Relaxed structures from a DFT study of Ru(CH3C(O)CHC(CH2)O)(acac)2 adsorbed on Ru(10-15)

They can include metastable forms and reference structures, such as a clean host or a free molecule. Learned potentials proposed many of the starting structures, and made any amorphous part.

A slab (C15H20O6Ru101), relaxed in rev-vdW-DF2 with the first 50 atoms held:
142
Lattice="14.2115 0 0 -6.4626 11.9131 0 0 0 27.5" pbc="T T F"
Ru 7.378 0.919 6
Ru 6.086 3.301 6
Ru 4.793 5.684 6
Ru 3.501 8.067 6
Ru 2.208 10.449 6
Ru 0.273 0.148 6.134
Ru -1.02 2.53 6.134
Ru -2.312 4.913 6.134
Ru -3.605 7.296 6.134
Ru -4.897 9.678 6.134
Ru 4.793 1.058 6.803
Ru 3.501 3.441 6.803
Ru 2.208 5.824 6.803
Ru 0.916 8.206 6.803
Ru -0.377 10.589 6.803
Ru 11.899 0.287 6.937
Ru 10.607 2.67 6.937
Ru 9.314 5.053 6.937
Ru 8.022 7.435 6.937
Ru 6.729 9.818 6.937
Ru 2.208 1.198 7.607
Ru 0.916 3.581 7.607
Ru -0.377 5.963 7.607
Ru -1.669 8.346 7.607
Ru -2.962 10.729 7.607
Ru 9.314 0.427 7.741
Ru 8.022 2.81 7.741
Ru 6.729 5.192 7.741
Ru 5.437 7.575 7.741
Ru 4.144 9.957 7.741
Ru -0.377 1.338 8.41
Ru -1.669 3.72 8.41
Ru -2.962 6.103 8.41
Ru -4.254 8.485 8.41
Ru -5.547 10.868 8.41
Ru 6.729 0.567 8.544
Ru 5.437 2.949 8.544
Ru 4.144 5.332 8.544
Ru 2.852 7.714 8.544
Ru 1.559 10.097 8.544
Ru 11.25 1.477 9.214
Ru 9.957 3.86 9.214
Ru 8.665 6.242 9.214
Ru 7.372 8.625 9.214
Ru 6.08 11.008 9.214
Ru 4.144 0.706 9.348
Ru 2.852 3.089 9.348
Ru 1.559 5.471 9.348
Ru 0.267 7.854 9.348
Ru -1.026 10.237 9.348
Ru 8.671 1.621 10.001
Ru 7.379 4.006 10.023
Ru 6.088 6.388 10.026
Ru 4.792 8.771 10.022
Ru 3.499 11.152 9.997
Ru 1.568 0.848 10.112
Ru 0.287 3.242 10.141
Ru -1.01 5.613 10.134
Ru -2.31 8.002 10.124
Ru -3.604 10.371 10.123
Ru 6.077 1.759 10.793
Ru 4.784 4.147 10.792
Ru 3.501 6.524 10.777
Ru 2.202 8.904 10.79
Ru 0.913 11.289 10.79
Ru 13.183 0.988 10.909
Ru 11.883 3.369 10.944
Ru 10.591 5.756 10.928
Ru 9.288 8.121 10.948
Ru 8.005 10.512 10.935
Ru 3.459 1.895 11.631
Ru 2.207 4.272 11.633
Ru 0.91 6.648 11.643
Ru -1.702 11.418 11.647
Ru 10.572 1.125 11.728
Ru 9.284 3.5 11.733
Ru 8.005 5.894 11.726
Ru 6.713 8.268 11.735
Ru -0.405 9.031 11.654
Ru 5.413 10.645 11.72
Ru -1.715 6.82 12.31
Ru -3.015 9.161 12.339
Ru -4.265 11.535 12.309
Ru 0.873 2.017 12.361
Ru -0.389 4.373 12.395
Ru 7.968 1.242 12.466
Ru 6.674 3.611 12.478
Ru 5.414 6.037 12.464
Ru 4.075 8.376 12.481
Ru 2.805 10.775 12.464
Ru 12.509 2.136 13.087
Ru 11.301 4.6 13.133
Ru 7.336 11.69 13.12
Ru 5.499 1.408 13.229
Ru 10.036 6.927 13.154
Ru 1.602 8.615 13.226
Ru 8.731 9.417 13.165
Ru 0.318 10.957 13.221
Ru 4.199 3.779 13.33
Ru 2.83 6.186 13.289
O -0.209 4.333 14.605
H -0.219 6.935 14.592
H 3.321 0.686 14.847
Ru 0.338 2.233 14.858
C -1.305 5.078 14.889
H 10.164 0.903 14.996
H 8.305 4.512 15.004
O 2.086 3.132 15.137
O 10.133 6.431 15.094
C 12.238 0.383 15.233
O 12.602 1.671 15.21
C 10.358 5.109 15.204
H 5.447 7.007 15.221
H 6.212 10.225 15.234
H 4.008 11.065 15.162
C 6.675 11.214 15.196
C 3.355 2.811 15.264
C 11.656 4.489 15.282
O 3.055 5.925 15.263
C -0.952 6.489 15.287
C -5.382 9.964 15.269
C -6.089 11.243 15.308
C 4.184 5.269 15.443
H -1.839 7.127 15.382
C 10.786 0.151 15.502
O 1.035 0.447 15.535
C 4.323 3.853 15.528
H 4.874 1.291 15.564
C 3.767 1.393 15.562
H 11.659 3.451 15.611
H -4.344 10.016 15.614
H 9.36 3.234 15.664
C 9.162 4.314 15.666
H 8.277 9.121 15.715
H 6.31 5.566 15.844
H 5.296 3.508 15.885
C 5.362 6.117 15.863
H -0.453 6.424 16.272
H 10.611 0.218 16.591
H 3.412 1.09 16.563
H 8.894 4.633 16.689
H 5.171 6.468 16.893

A slab (C15H20O6Ru101), relaxed in rev-vdW-DF2 with the first 50 atoms held:
142
Lattice="14.2115 0 0 -6.4626 11.9131 0 0 0 27.5" pbc="T T F"
Ru 7.378 0.919 6
Ru 6.086 3.301 6
Ru 4.793 5.684 6
Ru 3.501 8.067 6
Ru 2.208 10.449 6
Ru 0.273 0.148 6.134
Ru -1.02 2.53 6.134
Ru -2.312 4.913 6.134
Ru -3.605 7.296 6.134
Ru -4.897 9.678 6.134
Ru 4.793 1.058 6.803
Ru 3.501 3.441 6.803
Ru 2.208 5.824 6.803
Ru 0.916 8.206 6.803
Ru -0.377 10.589 6.803
Ru 11.899 0.287 6.937
Ru 10.607 2.67 6.937
Ru 9.314 5.053 6.937
Ru 8.022 7.435 6.937
Ru 6.729 9.818 6.937
Ru 2.208 1.198 7.607
Ru 0.916 3.581 7.607
Ru -0.377 5.963 7.607
Ru -1.669 8.346 7.607
Ru -2.962 10.729 7.607
Ru 9.314 0.427 7.741
Ru 8.022 2.81 7.741
Ru 6.729 5.192 7.741
Ru 5.437 7.575 7.741
Ru 4.144 9.957 7.741
Ru -0.377 1.338 8.41
Ru -1.669 3.72 8.41
Ru -2.962 6.103 8.41
Ru -4.254 8.485 8.41
Ru -5.547 10.868 8.41
Ru 6.729 0.567 8.544
Ru 5.437 2.949 8.544
Ru 4.144 5.332 8.544
Ru 2.852 7.714 8.544
Ru 1.559 10.097 8.544
Ru 11.25 1.477 9.214
Ru 9.957 3.86 9.214
Ru 8.665 6.242 9.214
Ru 7.372 8.625 9.214
Ru 6.08 11.008 9.214
Ru 4.144 0.706 9.348
Ru 2.852 3.089 9.348
Ru 1.559 5.471 9.348
Ru 0.267 7.854 9.348
Ru -1.026 10.237 9.348
Ru 8.671 1.621 10.002
Ru 7.379 4.005 10.023
Ru 6.089 6.389 10.026
Ru 4.792 8.771 10.02
Ru 3.499 11.154 9.998
Ru 1.57 0.847 10.111
Ru 0.286 3.241 10.142
Ru -1.01 5.613 10.134
Ru -2.309 8.001 10.124
Ru -3.604 10.371 10.124
Ru 6.077 1.76 10.794
Ru 4.785 4.148 10.79
Ru 3.501 6.525 10.777
Ru 2.201 8.906 10.789
Ru 0.913 11.29 10.79
Ru 13.183 0.991 10.91
Ru 11.884 3.368 10.947
Ru 10.591 5.755 10.928
Ru 9.289 8.12 10.947
Ru 8.008 10.51 10.931
Ru 3.46 1.897 11.634
Ru 2.206 4.273 11.631
Ru 0.91 6.65 11.641
Ru -1.703 11.42 11.648
Ru 10.574 1.127 11.729
Ru 9.286 3.502 11.733
Ru 8.005 5.894 11.726
Ru 6.713 8.269 11.735
Ru -0.405 9.033 11.654
Ru 5.408 10.644 11.721
Ru -1.716 6.82 12.31
Ru -3.01 9.159 12.337
Ru -4.265 11.542 12.309
Ru 0.878 2.014 12.365
Ru -0.387 4.378 12.396
Ru 7.967 1.243 12.468
Ru 6.674 3.612 12.478
Ru 5.415 6.04 12.463
Ru 4.075 8.381 12.479
Ru 2.804 10.777 12.465
Ru 12.528 2.14 13.094
Ru 11.301 4.601 13.134
Ru 7.311 11.668 13.111
Ru 5.496 1.412 13.23
Ru 10.034 6.928 13.152
Ru 1.601 8.619 13.224
Ru 8.731 9.417 13.162
Ru 0.317 10.96 13.222
Ru 4.197 3.791 13.328
Ru 2.828 6.193 13.285
O -0.191 4.387 14.614
H -0.251 6.991 14.579
H 3.406 0.758 14.903
Ru 0.391 2.304 14.852
C -1.296 5.113 14.896
H 10.232 0.906 15.012
H 8.315 4.494 15.012
O 2.136 3.212 15.132
O 10.123 6.431 15.092
C 12.315 0.415 15.243
O 12.666 1.708 15.21
C 10.363 5.112 15.203
H 5.423 7.135 15.229
C -5.283 10.024 15.245
H 4.099 11.077 15.211
C 6.762 11.254 15.225
C 3.408 2.893 15.274
C 11.67 4.508 15.282
O 3.074 5.998 15.268
C -0.969 6.533 15.282
H 6.31 10.262 15.302
C -6.001 11.297 15.288
C 4.21 5.361 15.444
H -1.868 7.154 15.383
C 10.867 0.172 15.529
O 1.122 0.509 15.463
C 4.37 3.947 15.52
H -4.233 10.095 15.549
H 4.935 1.402 15.637
C 3.829 1.486 15.612
H 11.686 3.471 15.614
H 9.386 3.226 15.665
C 9.178 4.304 15.67
H 8.403 9.187 15.735
H 6.343 5.7 15.784
C 5.382 6.226 15.849
H 5.35 3.615 15.869
H -0.459 6.483 16.263
H 10.699 0.262 16.617
H 3.458 1.2 16.613
H 8.911 4.619 16.694
H 5.217 6.544 16.894

A slab (C15H20O6Ru101), relaxed in rev-vdW-DF2 with the first 50 atoms held:
142
Lattice="14.2115 0 0 -6.4626 11.9131 0 0 0 27.5" pbc="T T F"
Ru 7.378 0.919 6
Ru 6.086 3.301 6
Ru 4.793 5.684 6
Ru 3.501 8.067 6
Ru 2.208 10.449 6
Ru 0.273 0.148 6.134
Ru -1.02 2.53 6.134
Ru -2.312 4.913 6.134
Ru -3.605 7.296 6.134
Ru -4.897 9.678 6.134
Ru 4.793 1.058 6.803
Ru 3.501 3.441 6.803
Ru 2.208 5.824 6.803
Ru 0.916 8.206 6.803
Ru -0.377 10.589 6.803
Ru 11.899 0.287 6.937
Ru 10.607 2.67 6.937
Ru 9.314 5.053 6.937
Ru 8.022 7.435 6.937
Ru 6.729 9.818 6.937
Ru 2.208 1.198 7.607
Ru 0.916 3.581 7.607
Ru -0.377 5.963 7.607
Ru -1.669 8.346 7.607
Ru -2.962 10.729 7.607
Ru 9.314 0.427 7.741
Ru 8.022 2.81 7.741
Ru 6.729 5.192 7.741
Ru 5.437 7.575 7.741
Ru 4.144 9.957 7.741
Ru -0.377 1.338 8.41
Ru -1.669 3.72 8.41
Ru -2.962 6.103 8.41
Ru -4.254 8.485 8.41
Ru -5.547 10.868 8.41
Ru 6.729 0.567 8.544
Ru 5.437 2.949 8.544
Ru 4.144 5.332 8.544
Ru 2.852 7.714 8.544
Ru 1.559 10.097 8.544
Ru 11.25 1.477 9.214
Ru 9.957 3.86 9.214
Ru 8.665 6.242 9.214
Ru 7.372 8.625 9.214
Ru 6.08 11.008 9.214
Ru 4.144 0.706 9.348
Ru 2.852 3.089 9.348
Ru 1.559 5.471 9.348
Ru 0.267 7.854 9.348
Ru -1.026 10.237 9.348
Ru 8.65 1.616 10.01
Ru 7.382 4.001 10.014
Ru 6.079 6.387 10.004
Ru 4.79 8.763 10.009
Ru 3.496 11.148 10.014
Ru 1.563 0.848 10.116
Ru 0.284 3.228 10.127
Ru -1.011 5.605 10.124
Ru -2.314 8.004 10.13
Ru -3.597 10.373 10.118
Ru 6.07 1.755 10.777
Ru 4.794 4.148 10.792
Ru 3.497 6.521 10.8
Ru 2.198 8.906 10.806
Ru 0.912 11.295 10.79
Ru 11.903 3.389 10.93
Ru 13.175 0.99 10.95
Ru 10.594 5.751 10.952
Ru 9.298 8.132 10.975
Ru 8.014 10.523 10.962
Ru 0.887 6.666 11.649
Ru -0.399 9.031 11.631
Ru -1.684 11.414 11.643
Ru 10.556 1.097 11.717
Ru 3.466 1.886 11.655
Ru 9.289 3.488 11.733
Ru 2.176 4.277 11.654
Ru 7.997 5.888 11.705
Ru 6.728 8.274 11.691
Ru 5.441 10.655 11.658
Ru 0.914 2.008 12.336
Ru -0.364 4.404 12.335
Ru -1.705 6.798 12.335
Ru -4.267 11.542 12.331
Ru -3.026 9.16 12.362
Ru 8.003 1.244 12.501
Ru 6.668 3.637 12.463
Ru 5.394 5.984 12.469
Ru 4.105 8.365 12.492
Ru 2.825 10.784 12.487
Ru 12.44 2.147 13.121
Ru 11.366 4.618 13.131
Ru 10.005 6.899 13.139
Ru 5.446 1.461 13.224
Ru 4.178 3.825 13.225
Ru 2.899 6.165 13.237
Ru 8.691 9.399 13.163
Ru 7.458 11.777 13.158
Ru 1.542 8.578 13.291
Ru 0.193 10.992 13.31
H 5.357 8.645 14.061
Ru 10.079 1.654 14.153
O 4.113 11.43 14.273
O 9.281 3.48 14.645
C 5.146 10.744 14.658
H 8.147 5.78 14.829
C 9.951 4.593 14.923
C 9.238 5.875 14.884
C 4.924 9.286 14.903
O 7.859 9.393 14.982
C 6.397 11.365 15.022
H 3.86 9.102 15.092
H -0.497 7.954 15.225
O 1.765 9.252 15.206
C 7.667 10.701 15.22
O 11.966 2.276 15.253
C 0.566 9.843 15.295
C 11.336 4.615 15.36
H 12.773 0.449 15.463
H 5.79 1.822 15.522
C 12.251 3.546 15.47
H -1.558 9.353 15.524
C 0.316 11.262 15.486
H 0.153 3.163 15.57
C 7.592 0.543 15.668
O 8.852 0.597 15.72
H 7.366 2.694 15.652
H -2.514 5.579 15.723
H 9.563 6.6 15.651
C -0.568 8.926 15.736
H 5.53 8.922 15.746
H -4.508 11.091 15.814
H -0.721 11.442 15.794
H -0.296 4.855 15.936
C 6.808 1.806 15.971
H 0.833 0.533 16.139
C -0.596 3.806 16.052
C -5.527 11.352 16.129
H -0.477 8.754 16.824
H 6.659 1.861 17.065
H -0.622 3.56 17.128
H -5.679 10.976 17.157

A slab (C15H20O6Ru101), relaxed in rev-vdW-DF2 with the first 50 atoms held:
142
Lattice="14.2115 0 0 -6.4626 11.9131 0 0 0 27.5" pbc="T T F"
Ru 7.378 0.919 6
Ru 6.086 3.301 6
Ru 4.793 5.684 6
Ru 3.501 8.067 6
Ru 2.208 10.449 6
Ru 0.273 0.148 6.134
Ru -1.02 2.53 6.134
Ru -2.312 4.913 6.134
Ru -3.605 7.296 6.134
Ru -4.897 9.678 6.134
Ru 4.793 1.058 6.803
Ru 3.501 3.441 6.803
Ru 2.208 5.824 6.803
Ru 0.916 8.206 6.803
Ru -0.377 10.589 6.803
Ru 11.899 0.287 6.937
Ru 10.607 2.67 6.937
Ru 9.314 5.053 6.937
Ru 8.022 7.435 6.937
Ru 6.729 9.818 6.937
Ru 2.208 1.198 7.607
Ru 0.916 3.581 7.607
Ru -0.377 5.963 7.607
Ru -1.669 8.346 7.607
Ru -2.962 10.729 7.607
Ru 9.314 0.427 7.741
Ru 8.022 2.81 7.741
Ru 6.729 5.192 7.741
Ru 5.437 7.575 7.741
Ru 4.144 9.957 7.741
Ru -0.377 1.338 8.41
Ru -1.669 3.72 8.41
Ru -2.962 6.103 8.41
Ru -4.254 8.485 8.41
Ru -5.547 10.868 8.41
Ru 6.729 0.567 8.544
Ru 5.437 2.949 8.544
Ru 4.144 5.332 8.544
Ru 2.852 7.714 8.544
Ru 1.559 10.097 8.544
Ru 11.25 1.477 9.214
Ru 9.957 3.86 9.214
Ru 8.665 6.242 9.214
Ru 7.372 8.625 9.214
Ru 6.08 11.008 9.214
Ru 4.144 0.706 9.348
Ru 2.852 3.089 9.348
Ru 1.559 5.471 9.348
Ru 0.267 7.854 9.348
Ru -1.026 10.237 9.348
Ru 8.669 1.61 10.02
Ru 7.374 4.011 10.011
Ru 6.09 6.387 10.023
Ru 4.792 8.767 10.004
Ru 3.501 11.15 10.005
Ru 1.571 0.844 10.123
Ru 0.278 3.235 10.121
Ru -1.016 5.617 10.117
Ru -2.31 7.999 10.115
Ru -3.61 10.379 10.114
Ru 6.077 1.752 10.791
Ru 4.78 4.152 10.789
Ru 3.496 6.521 10.81
Ru 2.208 8.903 10.797
Ru 0.907 11.286 10.791
Ru 13.175 0.973 10.934
Ru 11.888 3.363 10.939
Ru 10.621 5.731 10.923
Ru 9.304 8.158 10.937
Ru 8.006 10.502 10.936
Ru 3.455 1.885 11.629
Ru 2.187 4.266 11.648
Ru 0.896 6.635 11.649
Ru -1.704 11.418 11.639
Ru 10.594 1.116 11.727
Ru 9.298 3.502 11.687
Ru 6.71 8.28 11.698
Ru -0.41 9.031 11.654
Ru 5.414 10.648 11.736
Ru 8.009 5.873 11.761
Ru 0.866 2.01 12.338
Ru -0.434 4.398 12.342
Ru -1.699 6.792 12.33
Ru -2.957 9.211 12.324
Ru -4.304 11.526 12.35
Ru 8.02 1.243 12.521
Ru 6.674 3.628 12.458
Ru 5.391 6.021 12.503
Ru 4.083 8.412 12.47
Ru 2.803 10.756 12.468
Ru 10.006 6.978 13.043
Ru 12.609 2.171 13.085
Ru 11.27 4.573 13.117
Ru 7.408 11.735 13.092
Ru 2.869 6.22 13.238
Ru 1.597 8.571 13.226
Ru 8.669 9.29 13.202
Ru 0.303 10.9 13.227
Ru 5.421 1.342 13.283
Ru 4.108 3.777 13.265
O 7.301 3.816 14.461
C 8.624 1.781 14.6
H 9.542 2.363 14.553
Ru 8.612 5.461 14.603
O 6.851 6.508 14.567
C 7.4 2.507 14.754
H 5.035 8.972 14.753
O 10.388 4.448 15.019
C 6.775 7.716 15.015
O 9.776 7.09 15.085
H 8.702 0.846 15.163
C 6.208 1.828 15.246
O 4.568 3.662 15.197
C 9.279 8.38 15.178
C 7.862 8.632 15.197
C 4.864 2.357 15.299
H 4.707 7.345 15.44
C 5.414 8.183 15.438
H 2.825 1.7 15.533
H 12.108 2.489 15.544
H -2.982 9.197 15.573
H 7.569 9.554 15.71
H 6.398 0.901 15.794
H -1.322 4.062 15.79
H 4.032 0.441 15.923
H -4.329 10.305 15.949
C 3.809 1.515 15.986
C -4.003 9.257 15.979
C 12.13 3.383 16.21
C 10.79 4.039 16.198
H 5.463 8.63 16.444
O 8.108 5.382 16.609
H -3.98 8.911 17.029
H 3.759 1.808 17.05
H 12.427 3.063 17.216
C 10.044 4.18 17.364
C 8.803 4.833 17.529
H 10.496 3.771 18.266
H 7.173 4.54 18.882
C 8.2 4.932 18.907
H 8.134 5.991 19.199
H 8.784 4.388 19.658
